Relaxed structures: P-1 In4Sn3O12(001) on R-3m NaYS2(0001)

3 cells of In4Sn3O12(001) on 8 of NaYS2(0001), with [110] along [11-20]; the film is strained by −1.5% and −3.8% in the plane and +3.4% along its normal. The learned potential PET-MAD placed the film on the substrate, for up to three pairs of terminations. DFT then relaxed up to 6 Å on each side of the interface, with the rest of the substrate held and the rest of the film rigid, and the same atoms of each slab alone.

The interface (48 In, 24 Na, 144 O, 48 S, 36 Sn and 24 Y atoms), relaxed in r2SCAN+rVV10:
324
Lattice="3.9587 -6.8567 0 13.8555 3.4283 0 0 0 60.48" pbc="T T F"
Na 5.908 -3.445 7.892
Na 13.826 -3.445 7.892
Na 3.929 -0.017 7.892
Na 11.846 -0.017 7.892
S 7.902 -4.58 9.241
S 5.922 -1.152 9.241
S 13.84 -1.152 9.241
S 11.861 2.277 9.241
S 3.967 -4.564 9.303
S 11.884 -4.564 9.303
S 1.988 -1.136 9.303
S 9.905 -1.136 9.303
Y 5.915 -5.727 10.82
Y 3.936 -2.298 10.82
Y 7.935 -2.277 10.754
Y 11.853 -2.298 10.82
Y 15.853 -2.277 10.754
Y 9.874 1.13 10.82
Y 5.956 1.151 10.754
Y 13.873 1.151 10.754
S 5.959 -3.414 12.295
S 9.874 -3.441 12.297
S 13.876 -3.414 12.295
S 3.979 0.014 12.295
S 7.894 -0.012 12.297
S 11.897 0.014 12.295
S 15.812 -0.012 12.297
S 13.832 3.416 12.297
Na 3.959 -4.571 14.073
Na 7.917 -4.571 14.073
Na 11.876 -4.571 14.073
Na 1.979 -1.143 14.073
Na 5.938 -1.143 14.073
Na 9.897 -1.143 14.073
Na 13.855 -1.143 14.073
Na 11.876 2.286 14.073
S 5.938 -5.714 15.835
S 3.959 -2.286 15.835
S 7.917 -2.286 15.835
S 11.876 -2.286 15.835
S 15.835 -2.286 15.835
S 5.938 1.143 15.835
S 9.897 1.143 15.835
S 13.855 1.143 15.835
Y 1.979 -3.428 17.351
Y 5.938 -3.428 17.351
Y 9.897 -3.428 17.351
Y 13.855 -3.428 17.351
Y 0 0 17.351
Y 3.959 0 17.351
Y 7.917 0 17.351
Y 11.876 0 17.351
S 3.959 -4.571 18.866
S 7.917 -4.571 18.866
S 11.876 -4.571 18.866
S 1.979 -1.143 18.866
S 5.938 -1.143 18.866
S 9.897 -1.143 18.866
S 13.855 -1.143 18.866
S 11.876 2.286 18.866
Na 5.938 -5.714 20.628
Na 3.959 -2.286 20.628
Na 7.917 -2.286 20.628
Na 11.876 -2.286 20.628
Na 15.835 -2.286 20.628
Na 5.938 1.143 20.628
Na 9.897 1.143 20.628
Na 13.855 1.143 20.628
S 13.862 -3.383 22.301
S 7.935 0.001 22.314
S 11.869 -0.02 22.339
S 2.029 -3.441 22.433
S 3.986 -6.808 22.456
S 5.93 -3.473 22.501
S 9.83 -3.39 22.456
S 3.884 0.093 22.458
Y 11.942 -4.545 23.785
Y 5.911 -1.079 23.765
Y 9.93 -1.078 23.924
Y 13.84 -1.119 23.883
Y 11.854 2.274 23.877
Y 3.894 -4.588 24.037
Y 1.946 -1.204 23.991
Y 7.914 -4.511 24.062
S 13.79 1.125 25.315
S 6.014 1.233 25.273
S 9.874 1.17 25.27
S 4.048 -2.258 25.413
S 11.961 -2.288 25.548
S 15.69 -2.337 25.457
S 7.865 -1.999 25.477
S 5.911 -5.843 25.637
Na 5.391 -0.517 26.988
Na 12.003 0.157 27.114
Na 11.537 -4.646 27.215
Na 5.397 -3.832 27.333
In 14.116 -2.4 27.666
O 1.715 -2.194 27.814
O 13.559 -4.352 27.918
O 7.502 -3.454 27.966
In 8.21 -1.491 28.034
In 2.115 -0.22 27.972
O 10.004 -0.443 28.328
O 15.9 -1.633 28.418
O 4.056 0.53 28.37
O 12.815 -1.466 29.105
O 6.797 -0.399 29.147
O 12.417 1.535 29.086
O 10.457 -4.219 29.168
O 4.526 -3.038 29.206
O 4.884 -6.052 29.321
Sn 8.444 -4.525 29.283
Sn 2.482 -3.266 29.263
Sn 10.398 1.393 29.327
In 16.744 -3.204 29.661
In 10.879 -2.072 29.662
In 4.843 -0.988 29.804
O 8.819 -2.312 30.056
O 2.806 -1.18 30.11
O 14.758 -3.519 30.201
In 13.024 0.079 30.677
O 3.038 -4.686 30.812
In 5.106 -4.502 30.835
O 10.958 -0.122 30.776
O 5.023 0.958 30.819
In 7.088 1.15 30.776
O 7.117 -4.068 30.877
O 14.983 0.528 30.854
O 9.033 1.674 30.882
O 11.496 -2.914 31.562
Sn 7.579 -2.196 31.624
O 5.588 -1.836 31.596
O 13.451 2.766 31.563
Sn 13.477 -3.314 31.685
Sn 1.574 -1.035 31.656
O 14.001 -1.493 32.246
O 8.085 -0.379 32.223
O 6.103 -6.087 32.258
In 8.128 -5.339 32.632
In 16.028 -0.771 32.611
In 10.144 0.371 32.622
O 8.684 -3.262 32.898
O 2.739 -2.12 32.891
O 10.538 -5.197 33.003
O 4.608 -4.052 33.029
O 12.493 0.52 33.016
O 10.629 2.453 32.95
Sn 12.588 2.469 33.45
Sn 10.621 -3.243 33.452
Sn 4.675 -2.106 33.471
O 16.547 -2.401 33.9
O 10.609 -1.258 33.9
O 4.67 -0.115 33.9
O 12.541 -3.145 34.009
O 6.603 -2.002 34.009
O 0.665 -0.859 34.009
In 5.217 -5.7 34.249
In 13.134 -1.129 34.249
In 7.196 0.013 34.249
O 7.228 -4.941 34.569
O 15.145 -0.37 34.569
O 9.207 0.772 34.569
In 13.638 -4.259 35.403
O 9.866 -3.292 35.414
In 7.7 -3.116 35.403
O 3.928 -2.149 35.414
In 1.762 -1.973 35.403
O 11.845 2.422 35.414
Sn 16.05 -1.868 35.876
Sn 10.112 -0.725 35.876
Sn 4.174 0.418 35.876
O 4.231 -4.968 35.998
O 12.148 -0.396 35.998
O 6.21 0.746 35.998
O 14.116 -2.272 36.059
O 8.178 -1.13 36.059
O 2.24 0.013 36.059
O 12.221 -3.926 37.01
O 6.283 -2.784 37.01
O 14.2 1.788 37.01
O 8.25 -4.661 37.072
O 2.312 -3.518 37.072
O 10.229 1.053 37.072
Sn 10.286 -4.328 37.195
Sn 4.348 -3.185 37.195
Sn 12.265 1.386 37.195
In 4.781 -6.511 37.666
O 16.468 -2.914 37.654
In 12.698 -1.94 37.666
O 10.53 -1.772 37.654
In 6.76 -0.797 37.666
O 4.592 -0.629 37.654
O 5.253 -4.685 38.501
O 13.17 -0.114 38.501
O 7.232 1.029 38.501
In 7.265 -3.927 38.822
In 15.183 0.644 38.822
In 9.245 1.787 38.822
O 13.793 -3.054 39.062
O 7.855 -1.911 39.062
O 1.917 -0.769 39.062
O 9.783 -3.798 39.172
O 3.845 -2.655 39.172
O 11.763 1.916 39.172
Sn 15.719 -2.968 39.629
Sn 9.781 -1.825 39.629
Sn 3.843 -0.682 39.629
O 7.935 -5.554 40.016
O 15.853 -0.983 40.016
O 9.915 0.159 40.016
O 3.791 -6.392 40.326
O 11.708 -1.821 40.326
O 5.77 -0.678 40.326
In 4.33 -4.312 40.461
In 12.247 0.259 40.461
In 6.309 1.402 40.461
O 12.263 -4.663 40.793
O 6.325 -3.52 40.793
O 14.242 1.051 40.793
O 14.884 -3.047 41.549
O 8.946 -1.905 41.549
O 3.008 -0.762 41.549
Sn 12.807 -2.932 41.673
Sn 6.869 -1.79 41.673
Sn 0.931 -0.647 41.673
In 7.344 -5.129 42.109
In 15.261 -0.558 42.109
In 9.323 0.585 42.109
O 9.438 -4.865 42.308
O 3.5 -3.722 42.308
O 11.417 0.849 42.308
O 5.364 -5.583 42.35
O 13.281 -1.012 42.35
O 7.343 0.13 42.35
O 13.308 -4.358 43.246
O 7.37 -3.215 43.246
O 11.445 -2.493 43.203
O 1.432 -2.072 43.246
O 5.507 -1.351 43.203
O 13.424 3.221 43.203
In 9.466 -2.949 43.446
In 3.528 -1.806 43.446
In 11.445 2.765 43.446
Sn 4.002 -5.146 43.883
Sn 11.92 -0.575 43.883
Sn 5.982 0.568 43.883
O 15.78 -1.604 44.007
O 9.842 -0.461 44.007
O 3.904 0.681 44.007
O 10.485 -4.557 44.762
O 4.547 -3.415 44.762
O 12.464 1.157 44.762
In 12.481 -3.77 45.093
In 6.543 -2.627 45.093
In 14.46 1.944 45.093
O 5.099 -6.26 45.229
O 13.016 -1.688 45.229
O 7.078 -0.546 45.229
O 14.81 -3.67 45.542
O 8.872 -2.527 45.542
O 2.934 -1.385 45.542
Sn 14.944 -1.685 45.927
Sn 9.006 -0.542 45.927
Sn 3.068 0.601 45.927
O 7.021 -4.282 46.386
O 14.938 0.289 46.386
O 9 1.432 46.386
O 3.015 -5.026 46.495
O 10.932 -0.455 46.495
O 4.994 0.688 46.495
In 9.546 -4.154 46.734
In 3.608 -3.011 46.734
In 11.526 1.56 46.734
O 11.542 -3.392 47.044
O 5.604 -2.249 47.044
O 13.522 2.322 47.044
In 4.09 -6.138 47.914
O 14.164 -1.732 47.916
In 12.007 -1.566 47.914
O 8.226 -0.589 47.916
In 6.069 -0.424 47.914
O 2.288 0.554 47.916
Sn 6.505 -3.735 48.315
Sn 14.423 0.836 48.315
Sn 8.485 1.979 48.315
O 8.533 -3.417 48.468
O 2.595 -2.275 48.468
O 10.512 2.296 48.468
O 4.583 -4.149 48.596
O 12.5 0.423 48.596
O 6.562 1.565 48.596
O 16.502 -2.331 49.458
O 10.564 -1.188 49.458
O 4.626 -0.045 49.458
O 12.545 -3.135 49.55
O 6.607 -1.992 49.55
O 0.669 -0.849 49.55
Sn 14.592 -2.813 49.744
Sn 8.654 -1.67 49.744
Sn 2.716 -0.527 49.744
In 9.043 -4.929 50.133
O 6.896 -4.745 50.108
In 3.105 -3.786 50.133
O 14.813 -0.174 50.108
In 11.022 0.785 50.133
O 8.875 0.969 50.108
O 9.548 -3.115 50.978
O 3.61 -1.972 50.978
O 11.528 2.599 50.978
In 11.549 -2.532 51.346
In 5.61 -1.39 51.346
In 13.528 3.182 51.346
O 13.908 -2.12 51.648
O 7.969 -0.978 51.648
O 2.031 0.165 51.648
O 3.829 -5.017 51.755
Sn 5.814 -4.747 51.819
O 11.746 -0.446 51.755
Sn 13.732 -0.176 51.819
O 5.809 0.697 51.755
Sn 7.794 0.967 51.819
O 11.983 -4.163 52.591
O 6.045 -3.021 52.591
O 13.962 1.551 52.591

The strained slab of P-1 In4Sn3O12(001) alone (48 In, 144 O and 36 Sn atoms), relaxed in r2SCAN+rVV10:
228
Lattice="3.9587 -6.8567 0 13.8555 3.4283 0 0 0 38.4" pbc="T T F"
O 7.847 -3.284 6.768
O 1.91 -2.141 6.766
O 9.826 2.432 6.768
In 14.144 -2.53 7.326
O 16 -1.658 7.329
In 8.206 -1.388 7.325
O 10.061 -0.515 7.328
In 2.268 -0.247 7.325
O 4.123 0.628 7.328
Sn 8.506 -4.442 8.241
Sn 2.569 -3.299 8.24
Sn 10.485 1.273 8.24
O 10.509 -4.163 8.265
O 4.573 -3.023 8.263
O 12.487 1.552 8.264
O 4.937 -6.098 8.509
O 12.851 -1.519 8.501
O 6.914 -0.377 8.5
In 16.823 -3.235 8.764
In 10.886 -2.092 8.763
In 4.949 -0.951 8.762
O 14.795 -3.416 9.195
O 8.858 -2.274 9.195
O 2.922 -1.135 9.194
O 3.042 -4.699 9.832
O 7.128 -3.994 9.812
O 10.959 -0.128 9.832
O 15.044 0.579 9.81
O 5.022 1.013 9.832
O 9.107 1.722 9.812
In 5.125 -4.407 9.883
In 13.041 0.166 9.882
In 7.104 1.307 9.882
Sn 13.5 -3.284 10.7
O 11.506 -2.97 10.655
Sn 7.563 -2.142 10.699
O 5.568 -1.829 10.654
Sn 1.624 -0.998 10.696
O 13.484 2.742 10.655
O 6.12 -6.042 11.316
O 14.037 -1.469 11.316
O 8.099 -0.328 11.316
In 8.148 -5.32 11.659
In 16.064 -0.748 11.659
In 10.127 0.394 11.659
O 8.677 -3.242 11.95
O 2.738 -2.098 11.948
O 10.656 2.473 11.95
O 10.53 -5.171 12.08
O 4.592 -4.028 12.08
O 12.509 0.543 12.081
Sn 10.621 -3.218 12.53
Sn 4.683 -2.075 12.53
Sn 12.601 2.496 12.531
O 16.558 -2.374 12.962
O 10.62 -1.231 12.962
O 4.682 -0.088 12.962
O 12.552 -3.118 13.071
O 6.614 -1.975 13.071
O 0.676 -0.833 13.071
In 5.229 -5.674 13.311
In 13.146 -1.103 13.311
In 7.208 0.04 13.311
O 7.239 -4.915 13.631
O 15.157 -0.344 13.631
O 9.219 0.799 13.631
In 13.649 -4.232 14.465
O 9.878 -3.265 14.476
In 7.711 -3.09 14.465
O 3.94 -2.123 14.476
In 1.773 -1.947 14.465
O 11.857 2.449 14.476
Sn 16.062 -1.841 14.938
Sn 10.124 -0.698 14.938
Sn 4.185 0.445 14.938
O 4.242 -4.941 15.06
O 14.128 -2.246 15.121
O 8.19 -1.103 15.121
O 12.159 -0.37 15.06
O 2.251 0.04 15.121
O 6.221 0.773 15.06
O 8.261 -4.635 16.134
O 12.232 -3.9 16.073
O 2.323 -3.492 16.134
O 6.294 -2.757 16.073
O 10.241 1.079 16.134
O 14.212 1.814 16.073
Sn 10.298 -4.301 16.258
Sn 4.36 -3.158 16.258
Sn 12.277 1.413 16.258
In 4.792 -6.484 16.728
O 16.479 -2.888 16.716
In 12.71 -1.913 16.728
O 10.541 -1.745 16.716
In 6.772 -0.77 16.728
O 4.603 -0.602 16.716
O 5.264 -4.658 17.563
O 13.182 -0.087 17.563
O 7.244 1.056 17.563
In 7.277 -3.901 17.884
In 15.194 0.67 17.884
In 9.256 1.813 17.884
O 13.805 -3.028 18.124
O 7.866 -1.885 18.124
O 1.928 -0.742 18.124
O 9.795 -3.772 18.234
O 3.857 -2.629 18.234
O 11.774 1.942 18.234
Sn 15.73 -2.941 18.691
Sn 9.792 -1.798 18.691
Sn 3.854 -0.655 18.691
O 7.947 -5.528 19.078
O 15.864 -0.957 19.078
O 9.926 0.186 19.078
O 3.803 -6.365 19.389
O 11.72 -1.794 19.389
O 5.782 -0.652 19.389
In 4.342 -4.285 19.523
In 12.259 0.286 19.523
In 6.321 1.429 19.523
O 12.274 -4.636 19.855
O 6.336 -3.493 19.855
O 14.254 1.078 19.855
O 14.896 -3.021 20.611
O 8.958 -1.878 20.611
O 3.02 -0.735 20.611
Sn 12.818 -2.906 20.735
Sn 6.88 -1.763 20.735
Sn 0.942 -0.62 20.735
In 7.356 -5.103 21.171
In 15.273 -0.531 21.171
In 9.335 0.611 21.171
O 5.375 -5.557 21.412
O 9.45 -4.838 21.37
O 3.511 -3.696 21.37
O 13.293 -0.986 21.412
O 7.355 0.157 21.412
O 11.429 0.875 21.37
O 13.32 -4.331 22.309
O 7.382 -3.189 22.309
O 11.457 -2.467 22.266
O 1.444 -2.046 22.309
O 5.519 -1.324 22.266
O 13.436 3.247 22.266
In 9.478 -2.923 22.508
In 3.539 -1.78 22.508
In 11.457 2.791 22.508
Sn 4.014 -5.119 22.945
Sn 11.931 -0.548 22.945
Sn 5.993 0.594 22.945
O 15.791 -1.577 23.069
O 9.853 -0.435 23.069
O 3.915 0.708 23.069
O 10.496 -4.531 23.824
O 4.558 -3.388 23.824
O 12.476 1.183 23.824
In 12.493 -3.743 24.156
In 6.555 -2.6 24.156
In 14.472 1.971 24.156
O 5.11 -6.233 24.291
O 13.028 -1.662 24.291
O 7.09 -0.519 24.291
O 14.821 -3.644 24.604
O 8.883 -2.501 24.604
O 2.945 -1.358 24.604
Sn 14.956 -1.658 24.989
Sn 9.018 -0.515 24.989
Sn 3.08 0.627 24.989
O 7.032 -4.255 25.448
O 14.95 0.316 25.448
O 9.012 1.459 25.448
O 3.027 -5 25.557
O 10.944 -0.428 25.557
O 5.006 0.714 25.557
In 9.558 -4.127 25.797
In 3.62 -2.984 25.797
In 11.537 1.587 25.797
O 11.554 -3.365 26.106
O 5.616 -2.223 26.106
O 13.533 2.348 26.106
O 6.259 -6.276 26.978
In 4.101 -6.111 26.976
O 14.176 -1.705 26.978
In 12.019 -1.54 26.976
O 8.238 -0.562 26.978
In 6.08 -0.397 26.976
Sn 6.517 -3.708 27.378
Sn 14.434 0.863 27.378
Sn 8.496 2.006 27.378
O 8.545 -3.391 27.53
O 2.607 -2.248 27.53
O 10.524 2.323 27.53
O 4.594 -4.122 27.658
O 12.512 0.449 27.658
O 6.574 1.592 27.658
O 16.513 -2.304 28.52
O 10.575 -1.161 28.52
O 4.637 -0.018 28.52
O 12.557 -3.108 28.613
O 6.619 -1.965 28.613
O 0.681 -0.823 28.613
Sn 14.604 -2.786 28.806
Sn 8.666 -1.643 28.806
Sn 2.728 -0.501 28.806
In 9.055 -4.902 29.195
O 6.907 -4.718 29.17
In 3.117 -3.759 29.195
O 14.825 -0.147 29.17
In 11.034 0.812 29.195
O 8.887 0.996 29.17
O 9.56 -3.088 30.04
O 3.622 -1.946 30.04
O 11.539 2.626 30.04
In 11.56 -2.506 30.408
In 5.622 -1.363 30.408
In 13.539 3.208 30.408
O 13.919 -2.094 30.71
O 7.981 -0.951 30.71
O 2.043 0.192 30.71
O 3.841 -4.991 30.817
O 11.758 -0.419 30.817
O 5.82 0.723 30.817
Sn 5.826 -4.72 30.881
Sn 13.743 -0.149 30.881
Sn 7.805 0.993 30.881
O 11.995 -4.136 31.653
O 6.056 -2.994 31.653
O 13.974 1.577 31.653

The interface (48 In, 24 Na, 144 O, 48 S, 36 Sn and 24 Y atoms), relaxed in r2SCAN+rVV10:
324
Lattice="3.9587 -6.8567 0 13.8555 3.4283 0 0 0 57.6" pbc="T T F"
Na 5.908 -3.445 6.607
Na 13.826 -3.445 6.607
Na 3.929 -0.017 6.607
Na 11.846 -0.017 6.607
S 3.967 -4.564 8.017
S 7.902 -4.58 7.956
S 11.884 -4.564 8.017
S 5.922 -1.152 7.956
S 13.84 -1.152 7.956
S 1.988 -1.136 8.017
S 9.905 -1.136 8.017
S 11.861 2.277 7.956
Y 5.915 -5.727 9.535
Y 3.936 -2.298 9.535
Y 7.935 -2.277 9.468
Y 11.853 -2.298 9.535
Y 15.853 -2.277 9.468
Y 9.874 1.13 9.535
Y 5.956 1.151 9.468
Y 13.873 1.151 9.468
S 5.959 -3.414 11.01
S 9.874 -3.441 11.012
S 13.876 -3.414 11.01
S 3.979 0.014 11.01
S 7.894 -0.012 11.012
S 11.897 0.014 11.01
S 15.812 -0.012 11.012
S 13.832 3.416 11.012
Na 3.959 -4.571 12.787
Na 7.917 -4.571 12.787
Na 11.876 -4.571 12.787
Na 1.979 -1.143 12.787
Na 5.938 -1.143 12.787
Na 9.897 -1.143 12.787
Na 13.855 -1.143 12.787
Na 11.876 2.286 12.787
S 5.938 -5.714 14.55
S 3.959 -2.286 14.55
S 7.917 -2.286 14.55
S 11.876 -2.286 14.55
S 15.835 -2.286 14.55
S 5.938 1.143 14.55
S 9.897 1.143 14.55
S 13.855 1.143 14.55
Y 1.979 -3.428 16.065
Y 5.938 -3.428 16.065
Y 9.897 -3.428 16.065
Y 13.855 -3.428 16.065
Y 0 0 16.065
Y 3.959 0 16.065
Y 7.917 0 16.065
Y 11.876 0 16.065
S 3.959 -4.571 17.58
S 7.917 -4.571 17.58
S 11.876 -4.571 17.58
S 1.979 -1.143 17.58
S 5.938 -1.143 17.58
S 9.897 -1.143 17.58
S 13.855 -1.143 17.58
S 11.876 2.286 17.58
Na 5.938 -5.714 19.343
Na 3.959 -2.286 19.343
Na 7.917 -2.286 19.343
Na 11.876 -2.286 19.343
Na 15.835 -2.286 19.343
Na 5.938 1.143 19.343
Na 9.897 1.143 19.343
Na 13.855 1.143 19.343
S 9.873 -3.426 20.969
S 7.912 -0.026 20.968
S 5.847 -3.472 21.142
S 13.938 -3.411 21.1
S 3.881 -0.075 21.158
S 11.913 0.063 21.153
S 3.979 -6.845 21.337
S 2.036 -3.357 21.314
Y 11.862 -4.592 22.444
Y 9.842 -1.165 22.494
Y 7.914 -4.582 22.559
Y 5.968 -1.154 22.564
Y 13.889 -1.133 22.624
Y 11.864 2.308 22.76
Y 3.975 -4.566 22.903
Y 1.969 -1.085 22.898
S 11.776 -2.374 23.911
S 6.027 1.155 23.913
S 7.96 -2.331 24.013
S 9.742 1.142 24.137
S 6.03 -5.609 24.245
S 15.766 -2.301 24.23
S 4.111 -2.127 24.391
S 13.833 1.076 24.467
Na 11.631 -0.25 25.369
Na 13.626 -2.68 25.728
Na 7.686 -0.366 25.719
Na 4.177 0.542 25.686
O 9.256 -4.617 26.84
O 4.037 -6.497 26.945
O 3.342 -3.719 26.881
O 5.798 -0.646 26.856
O 11.864 -1.835 26.984
Sn 4.489 -2.095 27.063
O 11.315 1.023 27.055
Sn 10.455 -3.131 27.286
Sn 12.528 2.563 27.269
O 2.661 -1.132 27.486
In 15.418 0.482 27.507
O 14.538 -3.322 27.588
O 8.608 -2.059 27.555
In 7.535 -3.902 27.756
In 9.571 1.714 27.94
O 11.537 -4.807 28.131
O 5.602 -3.563 28.146
O 13.592 0.93 28.261
In 3.961 -5.079 28.478
In 11.942 -0.489 28.633
In 5.883 0.579 28.557
O 7.813 -5.675 28.782
O 15.764 -1.044 28.957
O 9.908 0.02 29.048
O 4.602 -1.376 29.192
O 16.418 -3.753 29.295
O 10.463 -2.645 29.291
Sn 2.859 -0.416 29.445
Sn 14.773 -2.644 29.555
Sn 8.809 -1.541 29.576
O 5.062 -6.381 29.82
O 12.96 -1.858 29.889
O 7.066 -0.636 29.865
O 13.744 -4.409 30.122
O 7.774 -3.275 30.093
O 1.923 -2.08 30.198
In 5.716 -2.672 30.34
In 11.686 -3.866 30.411
In 13.736 1.877 30.373
O 9.989 -5.18 30.583
O 4.101 -4.038 30.587
O 12.038 0.551 30.637
O 3.336 0.32 31.396
Sn 8.267 -4.726 31.538
Sn 2.369 -3.577 31.521
O 15.197 -1.973 31.463
O 9.256 -0.846 31.479
Sn 10.282 0.976 31.533
In 5.016 -5.667 31.91
In 6.972 0.056 31.95
In 12.938 -1.087 31.962
O 6.373 -4.141 32.205
O 11.638 -2.755 32.189
O 5.701 -1.615 32.169
O 14.305 0.425 32.204
O 8.354 1.573 32.179
O 13.623 2.962 32.178
O 8.593 -3.301 33.048
O 2.655 -2.158 33.048
O 10.572 2.413 33.048
O 3.338 -4.704 33.09
O 11.256 -0.133 33.09
O 5.318 1.01 33.09
In 15.916 -2.958 33.29
In 9.977 -1.815 33.29
In 4.039 -0.672 33.29
Sn 12.633 -3.895 33.727
Sn 6.694 -2.753 33.727
Sn 14.612 1.819 33.727
O 13.573 -2.039 33.851
O 7.635 -0.896 33.851
O 1.697 0.247 33.851
O 10.861 -3.501 34.606
O 4.923 -2.358 34.606
O 12.84 2.213 34.606
In 9.181 -4.836 34.938
In 3.243 -3.693 34.938
In 11.16 0.878 34.938
O 7.111 -4.259 35.072
O 15.028 0.312 35.072
O 9.09 1.455 35.072
O 15.847 -2.232 35.386
O 9.909 -1.089 35.386
O 3.971 0.054 35.386
Sn 6.143 -5.927 35.771
Sn 14.061 -1.356 35.771
Sn 8.123 -0.213 35.771
O 4.437 -4.935 36.23
O 12.354 -0.363 36.23
O 6.416 0.779 36.23
O 13.022 -2.98 36.339
O 7.084 -1.838 36.339
O 1.146 -0.695 36.339
In 16.918 -3.63 36.578
In 10.98 -2.487 36.578
In 5.042 -1.344 36.578
O 9.318 -3.849 36.899
O 3.38 -2.706 36.899
O 11.297 1.865 36.899
O 6.57 -5.309 37.744
In 13.439 -4.487 37.733
In 7.501 -3.345 37.733
In 1.563 -2.202 37.733
O 14.487 -0.738 37.744
O 8.549 0.405 37.744
Sn 4.224 -4.238 38.206
Sn 12.141 0.333 38.206
Sn 6.203 1.476 38.206
O 16.777 -2.409 38.328
O 10.839 -1.266 38.328
O 4.901 -0.123 38.328
O 11.479 -3.908 38.388
O 5.541 -2.766 38.388
O 13.459 1.806 38.388
O 13.859 -3.094 39.34
O 7.921 -1.951 39.34
O 1.983 -0.808 39.34
O 8.564 -4.594 39.402
O 2.626 -3.451 39.402
O 10.543 1.12 39.402
Sn 15.174 -1.619 39.525
Sn 9.236 -0.476 39.525
Sn 3.298 0.666 39.525
O 4.921 -5.123 39.983
In 11.9 -2.514 39.996
In 5.962 -1.371 39.996
O 12.839 -0.552 39.983
O 6.901 0.591 39.983
In 13.88 3.2 39.996
O 16.021 -3.153 40.831
O 10.083 -2.01 40.831
O 4.145 -0.867 40.831
In 8.42 -3.374 41.152
In 2.482 -2.231 41.152
In 10.4 2.34 41.152
O 12.318 -4.019 41.391
O 6.38 -2.877 41.391
O 14.297 1.694 41.391
O 7.05 -5.49 41.502
O 14.967 -0.919 41.502
O 9.029 0.224 41.502
Sn 5.342 -4.501 41.959
Sn 13.259 0.07 41.959
Sn 7.321 1.213 41.959
O 9.495 -4.768 42.346
O 3.556 -3.625 42.346
O 11.474 0.946 42.346
O 4.375 -6.169 42.656
O 12.292 -1.598 42.656
O 6.354 -0.455 42.656
In 16.159 -2.167 42.791
In 10.221 -1.024 42.791
In 4.283 0.118 42.791
O 14.476 -3.498 43.123
O 8.538 -2.356 43.123
O 2.6 -1.213 43.123
O 5.828 -3.818 43.879
O 13.746 0.753 43.879
O 7.807 1.895 43.879
Sn 12.705 -3.104 44.003
Sn 6.767 -1.962 44.003
Sn 0.829 -0.819 44.003
In 9.422 -4.043 44.439
In 3.484 -2.9 44.439
In 11.401 1.671 44.439
O 8.146 -5.724 44.638
O 16.064 -1.153 44.638
O 10.126 -0.011 44.638
O 10.805 -2.555 44.68
O 4.867 -1.413 44.68
O 12.785 3.158 44.68
O 5.089 -6.277 45.533
O 13.006 -1.706 45.533
O 7.068 -0.563 45.533
O 13.689 -4.252 45.576
O 7.751 -3.109 45.576
O 1.813 -1.966 45.576
In 6.473 -4.767 45.822
In 14.391 -0.195 45.822
In 8.453 0.947 45.822
Sn 17.025 -2.267 46.196
Sn 11.087 -1.125 46.196
Sn 5.149 0.018 46.196
O 10.149 -5.024 46.293
O 4.211 -3.881 46.293
O 12.128 0.69 46.293
O 15.299 -1.804 47.12
O 9.361 -0.661 47.12
O 3.423 0.482 47.12
In 13.634 -3.109 47.341
In 7.696 -1.966 47.341
In 1.758 -0.823 47.341
O 11.592 -2.564 47.621
O 5.654 -1.422 47.621
O 13.571 3.15 47.621
O 6.4 -4.056 47.936
O 14.318 0.515 47.936
O 8.38 1.658 47.936
Sn 10.573 -4.313 48.2
Sn 4.635 -3.171 48.2
Sn 12.552 1.4 48.2
O 8.891 -3.23 48.44
O 2.953 -2.087 48.44
O 10.871 2.484 48.44
O 3.518 -4.691 48.843
O 11.435 -0.12 48.843
O 5.497 1.022 48.843
In 7.463 -5.272 49.364
In 15.381 -0.701 49.364
In 9.443 0.442 49.364
O 13.774 -2.177 49.561
O 7.835 -1.034 49.561
O 1.897 0.108 49.561
In 3.897 -6.382 49.938
In 11.815 -1.811 49.938
In 5.877 -0.668 49.938
O 10.815 -3.643 50.152
O 4.877 -2.501 50.152
O 12.794 2.071 50.152
Sn 14.885 -3.821 50.434
Sn 8.947 -2.678 50.434
Sn 3.008 -1.535 50.434
O 7.581 -3.913 50.948
O 1.643 -2.771 50.948
O 16.031 -2.293 50.938
O 10.093 -1.15 50.938
O 4.155 -0.008 50.938
O 9.56 1.801 50.948
